Relaxed structures from a DFT study of one Zn atom on free-standing pristine monolayer 1T-PtSe2

They can include metastable forms and reference structures, such as a clean host or a free molecule. Learned potentials proposed many of the starting structures, and made any amorphous part.

A slab (Pt16Se32Zn), relaxed in r2SCAN+rVV10:
49
Lattice="14.737 0 0 -7.3685 12.7626 0 0 0 17" pbc="T T F"
Se 0.922 2.661 6.325
Se 4.616 2.661 6.299
Se 8.278 2.661 6.299
Se 11.972 2.661 6.326
Se -0.921 5.842 6.333
Se 2.769 5.86 6.299
Se 6.447 5.851 6.291
Se 10.124 5.86 6.299
Se -2.759 9.044 6.321
Se 0.916 9.044 6.321
Se 4.6 9.031 6.3
Se 8.293 9.031 6.299
Se -4.614 12.236 6.333
Se -0.922 12.226 6.321
Se 2.77 12.236 6.334
Se 6.446 12.23 6.326
Pt -0.921 1.597 7.639
Pt 2.774 1.611 7.648
Pt 6.447 1.596 7.637
Pt 10.119 1.611 7.649
Pt 0.939 4.79 7.649
Pt 4.603 4.786 7.625
Pt 8.29 4.787 7.625
Pt 11.955 4.79 7.648
Pt -4.606 7.978 7.637
Pt 2.762 7.978 7.638
Pt 6.447 7.979 7.626
Pt 4.611 11.151 7.649
Pt 8.282 11.151 7.648
Pt -0.922 7.977 7.652
Pt -2.764 11.169 7.652
Pt 0.921 11.169 7.652
Se 0.925 0.53 9
Se 4.612 0.539 8.972
Se 8.281 0.539 8.972
Se 11.969 0.531 9.001
Se -0.922 3.729 9
Se 2.782 3.735 8.971
Se 6.447 3.73 8.952
Se 10.112 3.735 8.971
Se -2.773 6.918 8.972
Se 0.929 6.918 8.973
Se 4.61 6.911 8.952
Se 8.283 6.911 8.952
Se -4.608 10.095 8.972
Se -0.922 10.105 8.977
Se 2.764 10.095 8.973
Se 6.447 10.082 8.971
Zn -0.92 1.596 10.709

A slab (Pt16Se32Zn), relaxed in r2SCAN+rVV10:
49
Lattice="14.737 0 0 -7.3685 12.7626 0 0 0 17" pbc="T T F"
Se 4.719 2.727 6.426
Se 8.248 2.726 6.427
Se 6.483 5.785 6.428
Se 0.921 2.665 6.511
Se 12.045 2.666 6.511
Se -0.886 5.874 6.49
Se 2.797 5.874 6.484
Se 10.169 5.874 6.485
Se -2.726 9.062 6.49
Se 0.954 9.062 6.49
Se 4.637 9.101 6.512
Se 8.329 9.102 6.512
Se -4.602 12.231 6.511
Se 2.83 12.231 6.511
Se -0.886 12.251 6.484
Se 6.483 12.253 6.567
Pt 2.822 1.632 7.765
Pt 6.483 1.621 7.803
Pt 10.144 1.632 7.765
Pt -2.728 4.809 7.817
Pt 0.956 4.809 7.816
Pt 4.644 4.807 7.803
Pt 8.322 4.807 7.804
Pt -4.569 8 7.817
Pt -0.886 7.999 7.817
Pt 2.798 7.999 7.817
Pt 6.483 7.972 7.767
Pt -2.728 11.19 7.816
Pt 0.956 11.19 7.816
Pt -0.886 1.621 7.89
Pt -6.41 11.189 7.89
Pt 4.638 11.188 7.889
Se 4.64 0.571 9.116
Se 8.326 0.571 9.117
Se 2.813 3.737 9.116
Se 6.483 3.745 9.133
Se 10.154 3.736 9.117
Se -2.732 6.933 9.14
Se 0.961 6.933 9.14
Se 4.654 6.928 9.118
Se 8.311 6.928 9.118
Se -0.885 10.131 9.14
Se 0.994 0.576 9.234
Se 11.973 0.575 9.235
Se -0.885 3.769 9.168
Se -4.55 10.115 9.168
Se 2.778 10.114 9.167
Se 6.482 10.084 9.236
Zn 6.489 12.253 10.574

A slab (Pt16Se32Zn), relaxed in r2SCAN+rVV10:
49
Lattice="14.737 0 0 -7.3685 12.7626 0 0 0 17" pbc="T T F"
Se 1.288 2.658 6.988
Se 11.594 2.671 6.963
Se 6.464 12.208 7.041
Pt -0.932 1.837 7.082
Se -0.913 5.794 7.131
Se 2.785 5.816 7.138
Se 10.12 5.819 7.136
Se 4.628 9.092 7.134
Se 8.283 9.09 7.137
Se 4.65 2.633 7.226
Se 8.252 2.635 7.224
Se 6.453 5.856 7.169
Se -2.747 9.029 7.161
Se 0.919 9.031 7.16
Se -4.56 12.242 7.209
Se -0.913 12.222 7.24
Se 2.735 12.247 7.205
Pt 0.94 4.731 8.462
Pt 11.967 4.734 8.457
Pt 4.623 4.787 8.508
Pt 8.283 4.788 8.506
Pt -0.913 7.931 8.474
Pt 2.782 7.973 8.455
Pt 6.454 8.007 8.473
Pt 10.128 7.972 8.457
Pt -2.749 11.133 8.538
Pt 0.924 11.135 8.537
Pt -6.447 11.219 8.484
Pt 4.624 11.225 8.48
Pt 2.845 1.576 8.572
Pt 6.453 1.568 8.589
Pt 10.06 1.58 8.569
Zn -0.917 1.586 9.606
Se 2.781 3.729 9.842
Se 10.127 3.732 9.839
Se -2.777 6.867 9.77
Se 0.951 6.87 9.771
Se 4.618 6.934 9.795
Se 8.289 6.934 9.796
Se -0.912 10.037 9.841
Se -4.619 10.069 9.815
Se 2.798 10.073 9.808
Se 6.454 10.149 9.792
Se 4.629 0.471 9.925
Se 8.281 0.474 9.922
Se 6.454 3.736 9.865
Se 1.154 0.421 10.037
Se 11.75 0.423 10.033
Se -0.916 3.976 9.986

A slab (Pt16Se32Zn), relaxed in r2SCAN+rVV10:
49
Lattice="14.737 0 0 -7.3685 12.7626 0 0 0 17" pbc="T T F"
Zn 0.918 0.532 6.428
Se 0.919 2.704 7.764
Se 4.623 2.672 7.83
Se 11.952 2.672 7.83
Se 8.287 9.018 7.83
Se -4.569 12.21 7.764
Se 6.407 12.21 7.765
Se 8.288 2.655 7.856
Se -0.908 5.858 7.881
Se 2.747 5.858 7.881
Se 6.441 5.853 7.856
Se 10.134 5.853 7.856
Se 0.919 9.041 7.866
Se -2.751 9.05 7.881
Se 4.589 9.05 7.881
Se -0.924 12.215 7.881
Se 2.762 12.215 7.881
Pt 2.763 1.598 9.108
Pt 13.812 1.598 9.109
Pt 8.288 11.166 9.108
Pt 6.446 1.597 9.18
Pt 10.13 1.597 9.181
Pt -2.765 4.787 9.18
Pt 0.919 4.815 9.233
Pt 4.604 4.787 9.181
Pt 8.288 4.787 9.179
Pt -4.607 7.977 9.181
Pt -0.92 7.98 9.195
Pt 2.758 7.979 9.195
Pt 6.446 7.977 9.181
Pt -2.741 11.154 9.233
Pt 0.919 11.165 9.195
Pt 4.579 11.154 9.233
Se 0.919 0.533 10.432
Se 8.288 0.535 10.513
Se 4.572 0.556 10.486
Se 12.003 0.556 10.487
Se -0.927 3.685 10.487
Se 2.766 3.685 10.487
Se 6.448 3.725 10.506
Se 10.128 3.725 10.506
Se -2.767 6.913 10.513
Se 4.605 6.913 10.513
Se 8.288 6.912 10.506
Se -4.643 10.12 10.486
Se 6.481 10.12 10.487
Se 0.919 7.001 10.572
Se -0.848 10.061 10.571
Se 2.685 10.061 10.572

A slab (Pt16Se32Zn), relaxed in r2SCAN+rVV10:
49
Lattice="14.737 0 0 -7.3685 12.7626 0 0 0 17" pbc="T T F"
Se 4.83 8.728 6.97
Se 6.51 12.26 7.036
Se 2.616 12.566 6.974
Se 0.926 2.638 7.133
Se 2.841 5.867 7.134
Se 1.011 9.084 7.13
Pt 4.44 11.06 7.073
Se -4.614 12.234 7.132
Se -0.859 12.276 7.134
Se 4.641 2.671 7.166
Se 8.332 2.722 7.222
Se 11.985 2.7 7.204
Se 6.531 5.841 7.221
Se -0.875 5.878 7.158
Se 10.181 5.87 7.237
Se 8.337 9.017 7.203
Se -2.708 9.053 7.157
Pt 2.778 1.596 8.47
Pt 6.482 1.621 8.504
Pt 13.815 1.576 8.479
Pt -2.696 4.823 8.535
Pt 0.972 4.794 8.453
Pt 4.652 4.79 8.504
Pt -4.532 8.004 8.534
Pt -0.84 8.015 8.471
Pt 2.857 8.008 8.458
Pt -2.724 11.194 8.452
Pt 1.003 11.221 8.458
Pt 8.279 11.163 8.478
Pt 10.15 1.687 8.568
Pt 8.355 4.815 8.585
Pt 6.543 7.933 8.567
Zn 4.654 11.187 9.597
Se 0.924 0.525 9.789
Se 4.625 0.543 9.792
Se 8.319 0.554 9.838
Se -0.839 3.734 9.809
Se 2.79 3.722 9.793
Se 1.012 6.932 9.769
Se 4.647 6.915 9.838
Se -2.664 6.962 9.838
Se -4.548 10.157 9.808
Se -0.853 10.16 9.768
Se 6.478 3.731 9.862
Se 10.217 3.782 9.92
Se 8.39 6.945 9.92
Se 11.996 0.799 10.03
Se 2.587 9.994 9.983
Se 6.698 9.976 10.03
